Relaxed surfaces of Ca3InO (Pm-3m)

Miller indices refer to the conventional cell with roughly a = 4.9 Å. A slab's termination, or an adsorbate's site, needn't be the most stable one. Unless it was free, the lattice is the bulk crystal's, which may come from another functional.

A (100) slab with O added as an adsorbate (Ca6In2O3), relaxed in RPBE with the first 5 atoms held:
11
Lattice="4.9595 0 0 0 4.9595 0 0 0 22.4592" pbc="T T F"
Ca 2.48 2.48 6.231
In 0 0 6.433
Ca 2.48 0 8.74
Ca 0 2.48 8.74
O 2.48 2.48 8.74
In 0 0 11.105
Ca 2.48 2.48 11.265
O 2.48 2.48 13.563
Ca 2.48 0 13.819
Ca 0 2.48 13.819
O 0 0 14.102
